Relaxed structures: Pnma SrCaSi(100) on I41/amd ZrSiO4(110)

2 cells of SrCaSi(100) on 3 of ZrSiO4(110), with [010] along [1-10]; the film is strained by −1.3% and −4.9% in the plane and +2.1% along its normal. The learned potential PET-MAD placed the film on the substrate, for up to three pairs of terminations. DFT then relaxed up to 6 Å on each side of the interface, with the rest of the substrate held and the rest of the film rigid, and the same atoms of each slab alone.

The interface (24 Ca, 96 O, 48 Si, 24 Sr and 24 Zr atoms), relaxed in r2SCAN+rVV10:
216
Lattice="-7.8639 5.0422 0 -0.9175 -10.0844 0 0 0 57.6" pbc="T T F"
O -2.27 -8.991 6.987
O -1.866 -6.146 6.973
O -4.586 -3.949 6.987
O -4.182 -1.104 6.973
O -6.901 1.093 6.987
O -6.497 3.938 6.973
Si -2.075 -7.565 7.775
Si -4.39 -2.522 7.775
Si -6.706 2.52 7.775
Zr -6.01 -5.044 8.018
Zr -0.462 -5.044 8.018
Zr -2.777 -0.002 8.018
O -3.428 -7.848 8.717
O -0.733 -7.268 8.732
O -5.744 -2.806 8.717
O -3.048 -2.226 8.732
O -8.059 2.237 8.717
O -5.364 2.816 8.732
O -4.563 -5.456 9.427
O -7.46 -4.624 9.418
O -1.912 -4.624 9.418
O -6.878 -0.414 9.427
O -1.33 -0.414 9.427
O -4.227 0.418 9.418
Zr -7.165 -2.52 10.247
Zr -1.617 -2.52 10.247
Zr -3.932 2.522 10.247
Si -3.234 -5.042 10.274
Si -5.55 0.001 10.274
Si -0.001 0.001 10.274
O -1.053 -8.723 11.134
O -3.094 -6.405 11.129
O -3.369 -3.68 11.134
O -5.409 -1.363 11.129
O -5.684 1.362 11.134
O -7.724 3.679 11.129
O -5.868 -6.407 11.729
O -6.145 -3.678 11.727
O -0.597 -3.678 11.727
O -8.183 -1.365 11.729
O -2.635 -1.365 11.729
O -2.912 1.364 11.727
Zr -2.075 -7.563 12.595
Si -6.007 -5.042 12.595
Si -0.459 -5.042 12.595
Zr -4.391 -2.521 12.595
Si -2.774 0 12.595
Zr -6.706 2.521 12.595
O -7.311 -5.481 13.456
O -1.763 -5.481 13.456
O -4.703 -4.604 13.456
O -4.078 -0.438 13.456
O -7.018 0.438 13.456
O -1.47 0.438 13.456
O -3.545 -7.125 14.069
O -8.469 -2.959 14.069
O -2.921 -2.96 14.069
O -5.861 -2.083 14.069
O -0.312 -2.083 14.069
O -5.236 2.083 14.069
Zr -3.233 -5.042 14.93
Si -7.165 -2.521 14.93
Si -1.616 -2.521 14.93
Zr -5.548 0 14.93
Zr 0 0 14.93
Si -3.932 2.521 14.93
O -4.995 -6.195 15.791
O -7.019 -3.889 15.791
O -1.471 -3.889 15.791
O -7.311 -1.153 15.791
O -1.762 -1.153 15.791
O -3.786 1.153 15.791
O -1.929 -8.932 16.404
O -2.221 -6.195 16.404
O -4.245 -3.889 16.404
O -4.537 -1.153 16.404
O -6.56 1.153 16.404
O -6.852 3.889 16.404
Si -2.075 -7.563 17.265
Zr -6.007 -5.042 17.265
Zr -0.459 -5.042 17.265
Si -4.391 -2.521 17.265
Zr -2.774 0 17.265
Si -6.706 2.521 17.265
O -3.38 -8.002 18.127
O -0.771 -7.125 18.127
O -5.695 -2.959 18.127
O -3.086 -2.083 18.127
O -8.01 2.083 18.127
O -5.402 2.959 18.127
O -4.537 -5.481 18.739
O -7.477 -4.604 18.739
O -1.929 -4.604 18.739
O -6.853 -0.438 18.739
O -1.304 -0.438 18.739
O -4.244 0.438 18.739
Si -3.233 -5.042 19.601
Zr -7.165 -2.521 19.601
Zr -1.616 -2.521 19.601
Si -5.548 0 19.601
Si 0 0 19.601
Zr -3.932 2.521 19.601
O -3.397 -3.672 20.444
O -5.403 -1.379 20.438
O -1.05 -8.714 20.463
O -3.079 -6.402 20.48
O -5.692 1.361 20.483
O -7.719 3.678 20.466
O -5.893 -6.402 21.1
O -6.178 -3.684 21.087
O -0.623 -3.663 21.089
O -8.145 -1.372 21.096
O -2.581 -1.367 21.055
O -2.894 1.364 21.062
Zr -4.423 -2.538 21.891
Si -8.315 0.007 21.92
Si -2.71 -0.001 21.916
Zr -2.028 -7.592 21.98
Si -6.079 -5.044 21.974
Zr -6.727 2.574 21.975
O -4.066 -0.468 22.699
O -7.374 -5.47 22.843
O -1.743 -5.491 22.795
O -4.76 -4.623 22.83
O -7.009 0.47 22.775
O -1.425 0.468 22.793
O -2.933 -3.027 23.254
O -3.534 -7.155 23.407
O -5.826 -2.122 23.425
O -5.277 2.193 23.516
O -8.53 -2.818 23.644
O -0.253 -2.179 23.575
Zr -3.233 -5.045 24.132
Zr -5.49 0.003 24.065
Si -1.72 -2.517 24.234
Si -7.106 -2.488 24.444
Si -3.891 2.496 24.369
Zr -0.077 -0.002 24.477
O -2.034 -1.089 24.857
O -1.761 -3.885 25.147
O -3.84 1.026 25.05
O -7.008 -3.916 25.196
O -6.962 -1.004 25.199
O -4.638 -6.232 25.303
Sr -7.698 1.051 26.661
Sr -3.356 -0.707 26.832
Ca -6.1 -5.198 26.932
Ca -2.767 -7.6 27.247
Si -0.284 -0.453 27.375
Si -4.596 1.918 28.403
Si -4.887 -3.071 28.676
Si -1.127 -5.724 28.805
Ca -2.11 -3.035 29.265
Ca -6.075 -0.511 29.312
Sr -7.939 -3.532 29.928
Sr -4.093 -5.94 30.243
Sr -6.733 2.699 30.697
Sr -2.95 0.246 30.769
Ca -0.851 -5.363 31.72
Ca -4.796 -2.797 31.675
Si -1.908 -2.638 32.381
Si -5.84 -0.117 32.381
Si -2.365 -7.679 32.701
Si -6.297 -5.158 32.701
Ca -0.371 -0.251 33.39
Ca -4.303 2.27 33.39
Sr -3.309 -4.828 34.411
Sr -7.241 -2.307 34.411
Sr -3.544 -0.874 34.789
Sr -7.476 1.647 34.789
Ca -2.55 -7.973 35.81
Ca -6.482 -5.452 35.81
Si -0.552 -0.545 36.499
Si -4.484 1.976 36.499
Si -1.012 -5.586 36.822
Si -4.943 -3.065 36.822
Ca -2.092 -2.93 37.512
Ca -6.024 -0.409 37.512
Sr -4.003 -5.919 38.532
Sr -7.935 -3.397 38.532
Sr -2.85 0.212 38.908
Sr -6.782 2.733 38.908
Ca -0.832 -5.295 39.929
Ca -4.763 -2.774 39.929
Si -1.908 -2.638 40.621
Si -5.84 -0.117 40.621
Si -2.365 -7.679 40.941
Si -6.297 -5.158 40.941
Ca -0.371 -0.251 41.629
Ca -4.303 2.27 41.629
Sr -3.309 -4.828 42.651
Sr -7.241 -2.307 42.651
Sr -3.544 -0.874 43.029
Sr -7.476 1.647 43.029
Ca -2.55 -7.973 44.049
Ca -6.482 -5.452 44.049
Si -0.552 -0.545 44.738
Si -4.484 1.976 44.738
Si -1.012 -5.586 45.061
Si -4.943 -3.065 45.061
Ca -2.085 -2.932 45.709
Ca -6.017 -0.411 45.709
Sr -3.994 -5.911 46.779
Sr -7.926 -3.39 46.779
Sr -2.83 0.227 47.188
Sr -6.762 2.748 47.188
Ca -0.774 -5.214 48.121
Ca -4.706 -2.692 48.121
Si -1.887 -2.621 48.714
Si -5.819 -0.1 48.714
Si -2.325 -7.637 49.321
Si -6.257 -5.116 49.321
Ca -0.468 -0.407 50.011
Ca -4.4 2.114 50.011
Sr -3.309 -4.835 50.599
Sr -7.241 -2.314 50.599

The strained slab of Pnma SrCaSi(100) alone (24 Ca, 24 Si and 24 Sr atoms), relaxed in r2SCAN+rVV10:
72
Lattice="-7.8639 5.0422 0 -0.9175 -10.0844 0 0 0 38.4" pbc="T T F"
Sr -3.542 -0.866 7.323
Sr -7.473 1.655 7.323
Ca -2.442 -7.803 7.87
Ca -6.374 -5.282 7.87
Si -0.592 -0.592 8.595
Si -4.524 1.929 8.595
Si -1.035 -5.609 9.196
Si -4.967 -3.088 9.196
Ca -2.15 -3.02 9.782
Ca -6.082 -0.499 9.782
Sr -4.029 -5.954 10.698
Sr -7.961 -3.433 10.698
Sr -2.856 0.204 11.165
Sr -6.788 2.725 11.165
Ca -0.846 -5.314 12.187
Ca -4.778 -2.793 12.187
Si -1.904 -2.635 12.863
Si -5.836 -0.114 12.863
Si -2.361 -7.677 13.183
Si -6.293 -5.155 13.183
Ca -0.367 -0.249 13.871
Ca -4.299 2.273 13.871
Sr -3.305 -4.825 14.893
Sr -7.237 -2.304 14.893
Sr -3.54 -0.872 15.271
Sr -7.472 1.65 15.271
Ca -2.546 -7.97 16.292
Ca -6.478 -5.449 16.292
Si -0.548 -0.542 16.981
Si -4.48 1.979 16.981
Si -1.007 -5.584 17.303
Si -4.939 -3.063 17.303
Ca -2.088 -2.927 17.994
Ca -6.02 -0.406 17.994
Sr -3.999 -5.916 19.013
Sr -7.931 -3.395 19.013
Sr -2.846 0.215 19.39
Sr -6.778 2.736 19.39
Ca -0.827 -5.292 20.411
Ca -4.759 -2.771 20.411
Si -1.904 -2.635 21.102
Si -5.836 -0.114 21.102
Si -2.361 -7.677 21.422
Si -6.293 -5.155 21.422
Ca -0.367 -0.249 22.111
Ca -4.299 2.273 22.111
Sr -3.305 -4.825 23.132
Sr -7.237 -2.304 23.132
Sr -3.54 -0.872 23.51
Sr -7.472 1.65 23.51
Ca -2.546 -7.97 24.531
Ca -6.478 -5.449 24.531
Si -0.548 -0.542 25.22
Si -4.48 1.979 25.22
Si -1.007 -5.584 25.543
Si -4.939 -3.063 25.543
Ca -2.081 -2.929 26.191
Ca -6.013 -0.408 26.191
Sr -3.99 -5.908 27.26
Sr -7.922 -3.387 27.26
Sr -2.826 0.23 27.669
Sr -6.758 2.751 27.669
Ca -0.77 -5.211 28.603
Ca -4.702 -2.69 28.603
Si -1.882 -2.619 29.196
Si -5.814 -0.098 29.196
Si -2.321 -7.634 29.803
Si -6.253 -5.113 29.803
Ca -0.464 -0.404 30.493
Ca -4.396 2.117 30.493
Sr -3.305 -4.832 31.081
Sr -7.237 -2.311 31.081
